Relaxed structures from a DFT study of Pd at the Σ13 (320)[001] symmetric tilt grain boundary in fcc Cu

They can include metastable forms and reference structures, such as a clean host or a free molecule. Learned potentials proposed many of the starting structures, and made any amorphous part.

A periodic cell (Cu149Pd), relaxed in r2SCAN with the first 24 atoms held:
150
Lattice="5.3635 6.4461 0 -5.3635 6.4461 0 0 0 25.2424" pbc="T T T"
Cu -1.787 2.502 0
Cu 1.788 2.502 0
Cu -3.575 6.273 0
Cu 0 6.273 0
Cu 3.576 6.273 0
Cu 0 8.948 0
Cu -1.787 4.928 1.133
Cu 1.788 4.928 1.133
Cu 0 11.374 1.133
Cu 0 1.008 1.271
Cu -1.787 7.453 1.271
Cu 1.788 7.454 1.271
Cu 0 3.432 1.736
Cu -1.787 9.878 1.736
Cu 1.788 9.878 1.736
Cu 0 3.432 23.506
Cu -1.787 9.878 23.506
Cu 1.788 9.878 23.506
Cu 0 1.008 23.971
Cu -1.787 7.453 23.971
Cu 1.788 7.454 23.971
Cu -1.787 4.928 24.109
Cu 1.788 4.928 24.109
Cu 0 11.374 24.109
Cu -3.576 5.952 2.449
Cu 0 5.952 2.449
Cu 3.575 5.952 2.449
Cu -3.576 8.45 2.714
Cu 0 8.451 2.714
Cu 3.576 8.451 2.715
Cu -1.788 4.427 3.437
Cu 1.788 4.427 3.437
Cu -0.001 10.873 3.437
Cu -0.001 0.509 3.812
Cu -1.788 6.955 3.812
Cu 1.788 6.956 3.812
Cu 0 2.959 4.28
Cu -1.789 9.405 4.28
Cu 1.787 9.405 4.28
Cu -3.575 5.441 4.881
Cu 0.002 5.441 4.88
Cu 3.575 5.441 4.88
Cu -3.576 7.935 5.255
Cu -0.001 7.937 5.256
Cu 3.575 7.937 5.257
Cu -1.786 3.948 5.852
Cu 1.788 3.948 5.855
Cu -0.002 10.395 5.852
Cu -1.787 6.436 6.305
Cu 1.788 6.437 6.306
Cu -0.002 12.882 6.305
Cu 0.001 2.476 6.756
Cu -1.79 8.922 6.756
Cu 1.787 8.924 6.755
Cu -3.576 4.935 7.351
Cu 0.003 4.935 7.354
Cu 3.574 4.936 7.354
Cu -3.577 7.429 7.732
Cu -0.001 7.431 7.732
Cu 3.575 7.431 7.732
Cu -1.785 3.465 8.321
Cu 1.788 3.465 8.333
Cu -0.003 9.911 8.321
Cu -1.787 5.916 8.796
Cu 1.788 5.918 8.8
Cu -0.001 12.362 8.796
Cu 0.001 1.995 9.178
Cu -1.789 8.441 9.177
Cu 1.788 8.444 9.176
Cu -3.576 4.43 9.876
Cu 0.006 4.42 9.895
Cu 3.569 4.42 9.895
Cu -3.576 6.921 10.168
Cu -0.001 6.913 10.166
Cu 3.577 6.913 10.167
Cu -1.781 2.988 10.838
Cu -0.007 9.434 10.838
Cu 1.787 2.988 10.886
Cu -1.778 5.427 11.336
Cu -0.01 11.873 11.336
Cu 1.788 5.407 11.351
Cu -0.007 1.5 11.489
Cu -1.782 7.946 11.488
Cu 1.788 7.921 11.482
Cu -0.013 3.912 12.622
Cu -3.575 6.625 12.623
Cu 0.002 6.588 12.623
Cu 3.575 6.588 12.623
Pd 1.788 10.349 12.622
Cu -1.775 10.358 12.622
Cu -0.006 1.499 13.758
Cu -1.781 7.946 13.757
Cu 1.789 7.92 13.764
Cu -1.778 5.426 13.909
Cu 1.788 5.406 13.894
Cu -0.009 11.872 13.909
Cu -1.78 2.987 14.405
Cu 1.789 2.987 14.358
Cu -0.006 9.433 14.406
Cu -3.575 6.92 15.077
Cu 0 6.912 15.078
Cu 3.577 6.911 15.079
Cu 0.006 4.419 15.349
Cu 3.57 4.418 15.348
Cu -3.575 4.429 15.367
Cu 0.002 1.994 16.068
Cu -1.789 8.44 16.068
Cu 1.789 8.442 16.069
Cu -1.786 5.916 16.449
Cu 1.788 5.917 16.444
Cu 0 12.361 16.449
Cu -1.785 3.464 16.922
Cu 1.788 3.464 16.911
Cu -0.003 9.91 16.922
Cu -3.575 7.429 17.513
Cu 0 7.431 17.513
Cu 3.576 7.431 17.513
Cu -3.576 4.934 17.891
Cu 0.002 4.935 17.889
Cu 3.573 4.935 17.889
Cu 0.003 2.476 18.488
Cu -1.789 8.922 18.488
Cu 1.789 8.924 18.489
Cu -1.786 6.435 18.939
Cu 1.788 6.436 18.937
Cu -0.001 12.881 18.939
Cu -1.786 3.948 19.392
Cu 1.788 3.947 19.388
Cu -0.002 10.394 19.391
Cu -3.575 7.935 19.989
Cu 0.001 7.936 19.988
Cu 3.577 7.936 19.988
Cu -3.576 5.441 20.362
Cu 0.001 5.441 20.363
Cu 3.575 5.441 20.362
Cu 0.001 2.958 20.963
Cu -1.788 9.404 20.963
Cu 1.788 9.405 20.963
Cu 0 0.509 21.431
Cu -1.787 6.955 21.431
Cu 1.788 6.956 21.43
Cu -1.787 4.428 21.806
Cu 1.788 4.427 21.805
Cu 0 10.874 21.805
Cu -3.575 8.45 22.529
Cu 0.001 8.451 22.529
Cu 3.576 8.451 22.529
Cu -3.576 5.952 22.793
Cu 0 5.952 22.794
Cu 3.576 5.952 22.793

A periodic cell (Cu149Pd), relaxed in r2SCAN with the first 24 atoms held:
150
Lattice="5.3635 6.4461 0 -5.3635 6.4461 0 0 0 25.2424" pbc="T T T"
Cu -1.787 2.502 0
Cu 1.788 2.502 0
Cu -3.575 6.273 0
Cu 0 6.273 0
Cu 3.576 6.273 0
Cu 0 8.948 0
Cu -1.787 4.928 1.133
Cu 1.788 4.928 1.133
Cu 0 11.374 1.133
Cu 0 1.008 1.271
Cu -1.787 7.453 1.271
Cu 1.788 7.454 1.271
Cu 0 3.432 1.736
Cu -1.787 9.878 1.736
Cu 1.788 9.878 1.736
Cu 0 3.432 23.506
Cu -1.787 9.878 23.506
Cu 1.788 9.878 23.506
Cu 0 1.008 23.971
Cu -1.787 7.453 23.971
Cu 1.788 7.454 23.971
Cu -1.787 4.928 24.109
Cu 1.788 4.928 24.109
Cu 0 11.374 24.109
Cu -3.575 5.953 2.448
Cu 0 5.951 2.45
Cu 3.575 5.952 2.449
Cu -3.575 8.451 2.714
Cu 0 8.45 2.716
Cu 3.575 8.45 2.715
Cu -1.788 4.427 3.438
Cu 1.788 4.426 3.438
Cu 0 10.875 3.44
Cu 0 0.51 3.811
Cu -1.787 6.955 3.814
Cu 1.786 6.955 3.814
Cu 0 2.959 4.28
Cu -1.787 9.405 4.283
Cu 1.786 9.405 4.283
Cu -3.574 5.442 4.88
Cu 0.001 5.44 4.882
Cu 3.575 5.442 4.88
Cu -3.574 7.937 5.255
Cu -0.001 7.936 5.262
Cu 3.574 7.937 5.256
Cu -1.787 3.947 5.855
Cu 1.788 3.947 5.855
Cu 0 10.394 5.862
Cu -1.786 6.436 6.308
Cu 1.786 6.436 6.308
Cu 0 12.885 6.301
Cu 0 2.478 6.756
Cu -1.787 8.92 6.762
Cu 1.786 8.921 6.762
Cu -3.574 4.934 7.349
Cu 3.574 4.934 7.349
Cu 0.001 4.936 7.358
Cu -3.575 7.43 7.73
Cu -0.001 7.431 7.743
Cu 3.573 7.431 7.73
Cu -1.787 3.465 8.328
Cu 1.788 3.465 8.328
Cu 0 9.905 8.342
Cu -1.789 5.918 8.805
Cu 1.789 5.918 8.805
Cu 0 12.357 8.78
Cu 0 1.997 9.175
Cu -1.795 8.439 9.189
Cu 1.794 8.439 9.189
Cu -3.561 4.442 9.876
Cu 0 4.41 9.899
Cu 3.561 4.441 9.876
Cu -3.605 6.912 10.158
Cu 0.001 6.889 10.175
Cu 3.605 6.912 10.158
Cu -1.798 2.991 10.867
Cu 1.798 2.991 10.868
Pd 0 9.415 11.007
Cu 0 11.91 11.345
Cu -1.786 5.393 11.358
Cu 1.786 5.393 11.358
Cu 0 1.524 11.497
Cu -1.858 7.861 11.492
Cu 1.858 7.862 11.492
Cu 0 3.922 12.625
Cu -3.59 6.579 12.635
Cu 0.001 6.62 12.622
Cu 3.59 6.579 12.635
Cu -1.846 10.381 12.666
Cu 1.847 10.381 12.666
Cu 0 1.491 13.763
Cu -1.795 7.967 13.754
Cu 1.797 7.966 13.754
Cu -1.773 5.435 13.902
Cu 1.774 5.435 13.902
Cu 0 11.858 13.903
Cu 0.001 9.45 14.346
Cu -1.768 3.005 14.38
Cu 1.77 3.005 14.379
Cu -3.571 6.927 15.078
Cu 0.001 6.939 15.073
Cu 3.572 6.927 15.079
Cu -3.569 4.428 15.343
Cu 3.569 4.428 15.343
Cu 0 4.44 15.359
Cu 0 2.006 16.069
Cu -1.789 8.452 16.064
Cu 1.79 8.452 16.064
Cu -1.785 5.927 16.446
Cu 1.786 5.927 16.446
Cu 0.001 12.371 16.438
Cu -1.787 3.474 16.916
Cu 1.787 3.474 16.916
Cu 0 9.919 16.899
Cu -3.575 7.438 17.512
Cu 0.001 7.439 17.511
Cu 3.576 7.438 17.512
Cu -3.577 4.942 17.883
Cu 0 4.943 17.892
Cu 3.577 4.942 17.883
Cu 0 2.484 18.487
Cu -1.786 8.93 18.483
Cu 1.788 8.93 18.483
Cu -1.788 6.442 18.937
Cu 1.788 6.442 18.937
Cu 0 12.888 18.934
Cu -1.789 3.954 19.388
Cu 1.789 3.954 19.388
Cu 0 10.399 19.382
Cu -3.575 7.942 19.987
Cu 0.001 7.942 19.986
Cu 3.576 7.942 19.986
Cu -3.577 5.446 20.359
Cu 0 5.446 20.362
Cu 3.577 5.445 20.359
Cu 0.001 2.964 20.962
Cu -1.787 9.409 20.961
Cu 1.788 9.409 20.961
Cu 0 0.513 21.429
Cu -1.788 6.959 21.43
Cu 1.788 6.959 21.429
Cu -1.789 4.431 21.804
Cu 1.789 4.431 21.804
Cu 0 10.876 21.802
Cu -3.575 8.453 22.528
Cu 0.001 8.452 22.528
Cu 3.576 8.453 22.528
Cu -3.576 5.954 22.792
Cu 0 5.954 22.793
Cu 3.576 5.954 22.792

A periodic cell (Cu149Pd), relaxed in r2SCAN with the first 24 atoms held:
150
Lattice="5.3635 6.4461 0 -5.3635 6.4461 0 0 0 25.2424" pbc="T T T"
Cu -1.787 2.502 0
Cu 1.788 2.502 0
Cu -3.575 6.273 0
Cu 0 6.273 0
Cu 3.576 6.273 0
Cu 0 8.948 0
Cu -1.787 4.928 1.133
Cu 1.788 4.928 1.133
Cu 0 11.374 1.133
Cu 0 1.008 1.271
Cu -1.787 7.453 1.271
Cu 1.788 7.454 1.271
Cu 0 3.432 1.736
Cu -1.787 9.878 1.736
Cu 1.788 9.878 1.736
Cu 0 3.432 23.506
Cu -1.787 9.878 23.506
Cu 1.788 9.878 23.506
Cu 0 1.008 23.971
Cu -1.787 7.453 23.971
Cu 1.788 7.454 23.971
Cu -1.787 4.928 24.109
Cu 1.788 4.928 24.109
Cu 0 11.374 24.109
Cu -3.576 5.952 2.449
Cu 0.001 5.952 2.448
Cu 3.575 5.952 2.449
Cu -3.575 8.45 2.714
Cu 0 8.45 2.714
Cu 3.576 8.45 2.714
Cu -1.787 4.426 3.436
Cu 1.788 4.426 3.436
Cu -0.001 10.872 3.436
Cu 0 0.508 3.811
Cu -1.788 6.954 3.811
Cu 1.788 6.955 3.812
Cu 0.001 2.957 4.28
Cu -1.789 9.403 4.28
Cu 1.788 9.404 4.28
Cu -3.575 5.437 4.88
Cu 0.002 5.44 4.879
Cu 3.576 5.44 4.879
Cu -3.576 7.934 5.255
Cu -0.002 7.935 5.255
Cu 3.577 7.935 5.255
Cu -1.786 3.944 5.852
Cu 1.788 3.946 5.852
Cu -0.001 10.39 5.853
Cu -1.789 6.432 6.301
Cu 1.788 6.435 6.305
Cu 0.001 12.878 6.301
Cu 0.003 2.471 6.758
Cu -1.791 8.917 6.759
Cu 1.788 8.921 6.754
Cu -3.575 4.934 7.348
Cu 0.003 4.931 7.35
Cu 3.574 4.931 7.35
Cu -3.577 7.427 7.731
Cu -0.007 7.424 7.729
Cu 3.581 7.424 7.729
Cu -1.769 3.452 8.322
Cu 1.788 3.464 8.327
Cu -0.018 9.898 8.322
Cu -1.77 5.93 8.794
Cu 1.788 5.913 8.8
Cu -0.017 12.375 8.794
Cu 0.006 2.002 9.188
Cu -1.794 8.448 9.188
Cu 1.788 8.401 9.157
Cu 0.01 4.436 9.889
Cu 3.567 4.435 9.889
Pd -3.575 4.394 9.963
Cu -3.576 6.94 10.162
Cu 0.002 6.936 10.179
Cu 3.575 6.936 10.179
Cu -1.701 2.977 10.944
Cu 1.787 3.018 10.877
Cu -0.084 9.422 10.945
Cu -1.718 5.425 11.392
Cu 1.788 5.452 11.353
Cu -0.069 11.87 11.392
Cu 0.043 1.474 11.501
Cu -1.831 7.921 11.501
Cu 1.789 8.006 11.484
Cu 0.047 3.935 12.646
Cu -3.575 6.547 12.629
Cu 3.56 6.649 12.634
Cu 0.018 6.651 12.634
Cu -1.835 10.381 12.645
Cu 1.79 10.373 12.669
Cu 0.015 1.505 13.763
Cu -1.801 7.952 13.763
Cu 1.79 7.979 13.763
Cu -1.762 5.431 13.912
Cu 1.788 5.445 13.908
Cu -0.024 11.877 13.912
Cu -1.768 3.007 14.37
Cu 1.789 3.01 14.386
Cu -0.017 9.453 14.369
Cu -3.575 6.923 15.08
Cu 0.003 6.941 15.083
Cu 3.575 6.94 15.084
Cu -3.575 4.429 15.334
Cu 0.009 4.439 15.358
Cu 3.567 4.438 15.358
Cu 0.004 2.008 16.071
Cu -1.79 8.455 16.07
Cu 1.789 8.458 16.072
Cu -1.785 5.927 16.446
Cu -0.001 12.373 16.445
Cu 1.788 5.933 16.451
Cu -1.786 3.478 16.912
Cu 1.788 3.477 16.922
Cu -0.001 9.924 16.912
Cu -3.575 7.438 17.513
Cu 0 7.442 17.516
Cu 3.578 7.442 17.516
Cu -3.575 4.943 17.883
Cu 0 4.946 17.892
Cu 3.576 4.946 17.891
Cu 0.001 2.486 18.489
Cu -1.787 8.932 18.488
Cu 1.789 8.933 18.487
Cu -5.362 6.444 18.938
Cu -1.788 6.444 18.938
Cu 1.788 6.445 18.941
Cu -1.788 3.955 19.388
Cu 1.788 3.956 19.391
Cu 0.001 10.401 19.388
Cu -3.575 7.943 19.988
Cu 0.001 7.944 19.989
Cu 3.577 7.944 19.989
Cu -3.575 5.446 20.36
Cu -0.001 5.447 20.363
Cu 3.577 5.447 20.363
Cu 0.001 2.964 20.964
Cu -1.787 9.41 20.964
Cu 1.789 9.41 20.963
Cu 0.001 0.514 21.43
Cu -1.788 6.96 21.431
Cu 1.788 6.96 21.431
Cu -1.788 4.431 21.805
Cu 1.788 4.432 21.805
Cu 0.001 10.877 21.805
Cu -3.575 8.453 22.529
Cu 0.001 8.453 22.529
Cu 3.576 8.453 22.529
Cu -3.576 5.954 22.793
Cu 0 5.954 22.794
Cu 3.576 5.954 22.794

A periodic cell (Cu149Pd), relaxed in r2SCAN with the first 24 atoms held:
150
Lattice="5.3635 6.4461 0 -5.3635 6.4461 0 0 0 25.2424" pbc="T T T"
Cu -1.787 2.502 0
Cu 1.788 2.502 0
Cu -3.575 6.273 0
Cu 0 6.273 0
Cu 3.576 6.273 0
Cu 0 8.948 0
Cu -1.787 4.928 1.133
Cu 1.788 4.928 1.133
Cu 0 11.374 1.133
Cu 0 1.008 1.271
Cu -1.787 7.453 1.271
Cu 1.788 7.454 1.271
Cu 0 3.432 1.736
Cu -1.787 9.878 1.736
Cu 1.788 9.878 1.736
Cu 0 3.432 23.506
Cu -1.787 9.878 23.506
Cu 1.788 9.878 23.506
Cu 0 1.008 23.971
Cu -1.787 7.453 23.971
Cu 1.788 7.454 23.971
Cu -1.787 4.928 24.109
Cu 1.788 4.928 24.109
Cu 0 11.374 24.109
Cu 0 5.95 2.448
Cu -3.575 5.95 2.447
Cu 3.575 5.95 2.447
Cu -3.576 8.448 2.712
Cu 0 8.448 2.713
Cu 3.575 8.448 2.712
Cu -1.786 4.422 3.435
Cu 1.787 4.422 3.435
Cu 0 10.869 3.436
Cu 0 0.505 3.81
Cu -1.787 6.951 3.811
Cu 1.786 6.951 3.811
Cu 0 2.951 4.279
Cu -1.789 9.399 4.278
Cu 1.788 9.399 4.278
Cu -3.572 5.434 4.875
Cu 0.001 5.435 4.879
Cu 3.573 5.434 4.875
Cu -3.575 7.928 5.253
Cu -0.001 7.93 5.255
Cu 3.574 7.928 5.253
Cu 0 10.386 5.848
Cu -1.784 3.938 5.85
Cu 1.784 3.938 5.851
Cu -1.786 6.426 6.303
Cu 1.786 6.426 6.303
Cu -0.001 12.871 6.296
Cu -0.001 2.463 6.754
Cu -1.791 8.913 6.752
Cu 1.789 8.913 6.753
Cu -3.57 4.922 7.34
Cu 3.57 4.922 7.341
Cu 0 4.924 7.356
Cu -3.576 7.416 7.726
Cu -0.001 7.418 7.73
Cu 3.574 7.416 7.726
Cu -1.779 3.447 8.324
Cu 1.779 3.447 8.325
Cu 0 9.898 8.314
Cu -1.786 5.902 8.799
Cu 1.786 5.902 8.799
Cu 0 12.356 8.769
Cu -0.001 1.982 9.178
Cu -1.79 8.421 9.171
Cu 1.789 8.421 9.171
Cu -3.55 4.399 9.849
Cu 3.549 4.399 9.849
Cu 0 4.406 9.911
Cu -3.574 6.924 10.168
Cu 0 6.893 10.169
Cu 3.573 6.924 10.169
Cu 0 9.386 10.822
Cu -1.802 2.995 10.879
Cu 1.801 2.995 10.879
Cu -1.806 5.413 11.354
Cu 1.806 5.413 11.354
Pd 0 11.842 11.371
Cu -0.001 1.553 11.503
Cu -1.78 7.937 11.49
Cu 1.78 7.937 11.491
Cu -0.001 3.931 12.625
Cu 0 6.587 12.623
Cu -3.551 6.653 12.653
Cu 3.552 6.653 12.654
Cu 1.818 10.35 12.657
Cu -1.817 10.35 12.657
Cu 0 1.51 13.773
Cu -1.769 7.962 13.763
Cu 1.77 7.962 13.764
Cu -1.786 5.429 13.903
Cu 1.786 5.428 13.903
Cu 0 11.893 13.952
Cu -1.789 3.001 14.37
Cu 1.79 3.001 14.37
Cu 0.001 9.466 14.386
Cu -3.567 6.938 15.093
Cu 0 6.927 15.081
Cu 3.568 6.938 15.093
Cu 0 4.428 15.345
Cu -3.568 4.436 15.359
Cu 3.568 4.436 15.358
Cu 0 2.008 16.076
Cu -1.783 8.456 16.073
Cu 1.784 8.456 16.073
Cu -1.783 5.926 16.45
Cu 1.783 5.925 16.449
Cu 0 12.377 16.457
Cu -1.787 3.474 16.916
Cu 1.787 3.475 16.916
Cu 0 9.927 16.919
Cu -3.571 7.441 17.521
Cu 0 7.44 17.516
Cu 3.572 7.441 17.52
Cu -3.573 4.945 17.894
Cu 0 4.941 17.891
Cu 3.573 4.945 17.893
Cu 0.001 2.483 18.491
Cu -1.787 8.932 18.491
Cu 1.787 8.932 18.491
Cu -5.363 6.445 18.942
Cu -1.785 6.443 18.942
Cu 1.786 6.443 18.941
Cu -1.787 3.954 19.39
Cu 1.787 3.954 19.39
Cu 0 10.402 19.39
Cu -3.574 7.943 19.993
Cu 0.001 7.943 19.991
Cu 3.575 7.943 19.992
Cu -3.575 5.447 20.364
Cu 0 5.446 20.364
Cu 3.575 5.447 20.364
Cu 0.001 2.963 20.965
Cu -1.787 9.41 20.965
Cu 1.788 9.41 20.965
Cu 0 0.513 21.433
Cu -1.787 6.96 21.433
Cu 1.788 6.959 21.432
Cu -1.788 4.431 21.806
Cu 1.788 4.431 21.806
Cu 0 10.878 21.805
Cu -3.575 8.453 22.531
Cu 0.001 8.453 22.53
Cu 3.576 8.453 22.53
Cu -3.575 5.954 22.795
Cu 0 5.954 22.794
Cu 3.575 5.954 22.794

A periodic cell (Cu150Pd), relaxed in r2SCAN with the first 24 atoms held:
151
Lattice="5.3635 6.4461 0 -5.3635 6.4461 0 0 0 25.2424" pbc="T T T"
Cu -1.787 2.502 0
Cu 1.788 2.502 0
Cu -3.575 6.273 0
Cu 0 6.273 0
Cu 3.576 6.273 0
Cu 0 8.948 0
Cu -1.787 4.928 1.133
Cu 1.788 4.928 1.133
Cu 0 11.374 1.133
Cu 0 1.008 1.271
Cu -1.787 7.453 1.271
Cu 1.788 7.454 1.271
Cu 0 3.432 1.736
Cu -1.787 9.878 1.736
Cu 1.788 9.878 1.736
Cu 0 3.432 23.506
Cu -1.787 9.878 23.506
Cu 1.788 9.878 23.506
Cu 0 1.008 23.971
Cu -1.787 7.453 23.971
Cu 1.788 7.454 23.971
Cu -1.787 4.928 24.109
Cu 1.788 4.928 24.109
Cu 0 11.374 24.109
Cu -3.577 5.95 2.437
Cu 0.001 5.95 2.437
Cu 3.576 5.953 2.437
Cu -3.574 8.446 2.697
Cu -0.002 8.445 2.698
Cu 3.575 8.447 2.7
Cu -1.788 4.42 3.409
Cu 1.793 4.422 3.42
Cu -0.005 10.868 3.42
Cu 0.001 0.503 3.794
Cu -1.788 6.941 3.794
Cu 1.787 6.949 3.794
Cu 0.007 2.949 4.249
Cu 1.78 9.395 4.249
Cu -1.789 9.392 4.256
Cu -3.582 5.428 4.851
Cu 0.007 5.427 4.851
Cu 3.576 5.438 4.851
Cu -3.568 7.917 5.227
Cu -0.01 7.917 5.226
Cu 3.575 7.928 5.228
Cu -1.788 3.936 5.776
Cu 1.801 3.933 5.817
Cu -0.014 10.379 5.817
Cu -1.788 6.399 6.279
Cu 1.788 6.425 6.273
Cu -0.001 12.872 6.274
Cu 0.022 2.456 6.699
Cu -1.788 8.893 6.726
Cu 1.764 8.902 6.699
Cu -3.596 4.915 7.305
Cu 0.02 4.914 7.306
Cu 3.576 4.93 7.302
Cu -3.557 7.391 7.697
Cu -0.021 7.39 7.697
Cu 3.574 7.424 7.698
Cu -1.788 3.455 8.137
Cu 1.819 3.441 8.273
Cu -0.032 9.887 8.273
Cu -1.788 5.855 8.786
Cu 1.798 5.903 8.755
Cu -0.012 12.35 8.755
Cu 0.051 1.964 9.099
Cu 1.734 8.409 9.1
Cu -1.788 8.394 9.158
Cu -3.65 4.4 9.832
Cu 0.073 4.399 9.834
Cu 3.575 4.424 9.818
Cu -3.589 6.875 10.146
Cu 0.012 6.874 10.146
Cu 3.575 6.913 10.132
Cu -1.79 2.953 10.402
Cu 1.867 2.962 10.816
Cu -0.08 9.408 10.816
Cu -1.789 5.29 11.291
Cu 1.858 5.433 11.307
Cu -0.071 11.878 11.307
Cu 0.008 1.546 11.454
Cu -1.788 7.83 11.471
Cu 1.778 7.991 11.455
Cu -1.788 2.759 12.64
Cu 0.307 3.943 12.576
Cu -3.624 6.572 12.595
Cu 0.048 6.571 12.596
Cu 3.576 6.625 12.624
Cu -1.788 10.337 12.622
Cu 1.481 10.389 12.574
Cu -1.787 7.865 13.742
Cu 0.011 1.518 13.79
Cu 1.778 7.964 13.791
Pd -1.788 5.223 13.862
Cu 1.833 5.41 13.922
Cu -0.044 11.856 13.922
Cu 1.85 2.954 14.412
Cu -0.06 9.4 14.412
Cu -1.786 2.861 14.889
Cu 0 6.85 15.08
Cu -3.575 6.85 15.079
Cu 3.577 6.856 15.11
Cu 0.08 4.356 15.443
Cu 3.576 4.39 15.407
Cu 1.709 10.802 15.443
Cu -1.787 8.366 16.073
Cu 0.069 1.919 16.15
Cu 1.721 8.365 16.15
Cu -1.787 5.835 16.478
Cu 1.792 5.873 16.483
Cu -0.002 12.318 16.483
Cu 1.827 3.412 16.97
Cu -0.039 9.857 16.97
Cu -1.787 3.43 17.125
Cu -3.547 7.363 17.546
Cu -0.028 7.363 17.547
Cu 3.576 7.402 17.541
Cu -3.599 4.889 17.946
Cu 0.023 4.89 17.946
Cu 3.576 4.912 17.933
Cu 0.029 2.436 18.546
Cu -1.787 8.872 18.517
Cu 1.76 8.883 18.546
Cu -1.788 6.377 18.973
Cu 1.788 6.408 18.966
Cu 0 12.854 18.966
Cu 1.806 3.917 19.427
Cu -0.018 10.363 19.427
Cu -1.787 3.919 19.476
Cu -3.566 7.901 20.017
Cu -0.009 7.901 20.016
Cu 3.576 7.914 20.011
Cu -3.586 5.414 20.396
Cu 0.01 5.414 20.395
Cu 3.575 5.426 20.39
Cu 0.01 2.937 20.995
Cu -1.787 9.38 20.987
Cu 1.779 9.383 20.995
Cu 0 0.494 21.448
Cu -1.788 6.932 21.449
Cu 1.789 6.94 21.448
Cu -1.788 4.413 21.835
Cu 1.795 4.413 21.823
Cu -0.007 10.86 21.823
Cu -3.573 8.441 22.546
Cu -0.002 8.441 22.545
Cu 3.576 8.442 22.542
Cu -3.578 5.947 22.806
Cu 0.002 5.947 22.805
Cu 3.576 5.949 22.805

A periodic cell (Cu149Pd), relaxed in r2SCAN with the first 24 atoms held:
150
Lattice="5.3635 6.4461 0 -5.3635 6.4461 0 0 0 25.2424" pbc="T T T"
Cu -1.787 2.502 0
Cu 1.788 2.502 0
Cu -3.575 6.273 0
Cu 0 6.273 0
Cu 3.576 6.273 0
Cu 0 8.948 0
Cu -1.787 4.928 1.133
Cu 1.788 4.928 1.133
Cu 0 11.374 1.133
Cu 0 1.008 1.271
Cu -1.787 7.453 1.271
Cu 1.788 7.454 1.271
Cu 0 3.432 1.736
Cu -1.787 9.878 1.736
Cu 1.788 9.878 1.736
Cu 0 3.432 23.506
Cu -1.787 9.878 23.506
Cu 1.788 9.878 23.506
Cu 0 1.008 23.971
Cu -1.787 7.453 23.971
Cu 1.788 7.454 23.971
Cu -1.787 4.928 24.109
Cu 1.788 4.928 24.109
Cu 0 11.374 24.109
Cu -3.575 5.952 2.448
Cu 0 5.952 2.449
Cu 3.575 5.952 2.448
Cu -3.575 8.451 2.712
Cu 0 8.45 2.712
Cu 3.575 8.451 2.712
Cu -1.787 4.427 3.436
Cu 1.787 4.427 3.436
Cu 0 10.872 3.437
Cu 0 0.509 3.808
Cu -1.789 6.955 3.811
Cu 1.788 6.955 3.811
Cu 0 2.959 4.277
Cu -1.789 9.405 4.277
Cu 1.788 9.405 4.278
Cu -3.575 5.439 4.878
Cu 0 5.441 4.881
Cu 3.577 5.439 4.878
Cu -3.578 7.936 5.252
Cu 0 7.937 5.251
Cu 3.577 7.936 5.252
Cu -1.787 3.948 5.852
Cu 1.787 3.948 5.852
Cu 0 10.391 5.854
Cu -1.791 6.435 6.302
Cu 1.791 6.435 6.302
Cu 0 12.88 6.299
Cu -0.001 2.478 6.753
Cu -1.793 8.921 6.751
Cu 1.792 8.921 6.752
Cu -3.577 4.932 7.35
Cu 3.578 4.932 7.35
Cu 0 4.939 7.355
Cu -3.583 7.429 7.726
Cu -0.001 7.43 7.717
Cu 3.581 7.429 7.726
Cu -1.785 3.469 8.325
Cu 1.785 3.47 8.324
Cu 0 9.9 8.326
Cu -1.797 5.916 8.796
Cu 1.796 5.916 8.796
Cu 0 12.358 8.79
Cu 0 2.004 9.175
Cu -1.798 8.439 9.167
Cu 1.797 8.439 9.167
Cu -3.593 4.405 9.885
Cu 0 4.447 9.901
Cu 3.593 4.406 9.884
Cu 0 6.944 10.127
Cu -3.59 6.913 10.161
Cu 3.59 6.913 10.161
Cu -1.77 2.998 10.853
Cu 1.77 2.999 10.852
Cu -0.001 9.422 10.888
Cu -1.848 5.399 11.323
Cu 1.848 5.4 11.322
Cu -0.001 11.852 11.346
Cu 0 1.497 11.488
Cu -1.83 7.963 11.479
Cu 1.829 7.964 11.479
Cu 0.001 3.894 12.622
Cu -3.59 6.594 12.623
Pd 0 6.582 12.623
Cu 3.591 6.595 12.623
Cu -1.779 10.352 12.622
Cu 1.778 10.353 12.622
Cu 0.001 1.496 13.757
Cu -1.83 7.962 13.767
Cu 1.831 7.963 13.767
Cu -1.848 5.398 13.922
Cu 1.849 5.399 13.922
Cu 0 11.851 13.898
Cu -1.769 2.998 14.391
Cu 1.771 2.998 14.391
Cu 0 9.421 14.355
Cu -3.59 6.911 15.084
Cu 0 6.944 15.118
Cu 3.591 6.912 15.084
Cu 0 4.446 15.342
Cu -3.593 4.404 15.359
Cu 3.593 4.405 15.359
Cu 0.001 2.003 16.07
Cu -1.797 8.438 16.078
Cu 1.798 8.438 16.078
Cu -1.796 5.915 16.448
Cu 1.797 5.916 16.449
Cu 0 12.357 16.454
Cu -1.785 3.469 16.919
Cu 1.785 3.469 16.919
Cu 0 9.899 16.917
Cu -3.582 7.429 17.518
Cu 0 7.43 17.528
Cu 3.583 7.429 17.519
Cu -3.578 4.931 17.893
Cu 0 4.938 17.888
Cu 3.577 4.931 17.893
Cu 0 2.478 18.49
Cu -1.792 8.921 18.492
Cu 1.793 8.921 18.492
Cu -1.791 6.434 18.941
Cu 1.791 6.435 18.942
Cu 0 12.879 18.945
Cu -1.787 3.948 19.391
Cu 1.787 3.948 19.392
Cu 0 10.39 19.39
Cu -3.577 7.936 19.992
Cu 0.001 7.937 19.993
Cu 3.578 7.936 19.992
Cu -3.576 5.439 20.365
Cu 0 5.441 20.362
Cu 3.576 5.439 20.365
Cu 0 2.959 20.966
Cu -1.788 9.405 20.965
Cu 1.789 9.405 20.966
Cu 0 0.508 21.434
Cu -1.788 6.955 21.431
Cu 1.788 6.955 21.432
Cu -1.787 4.428 21.806
Cu 1.788 4.427 21.806
Cu 0 10.872 21.806
Cu -3.575 8.45 22.531
Cu 0 8.45 22.531
Cu 3.576 8.451 22.531
Cu -3.575 5.952 22.794
Cu 0 5.953 22.793
Cu 3.575 5.952 22.794
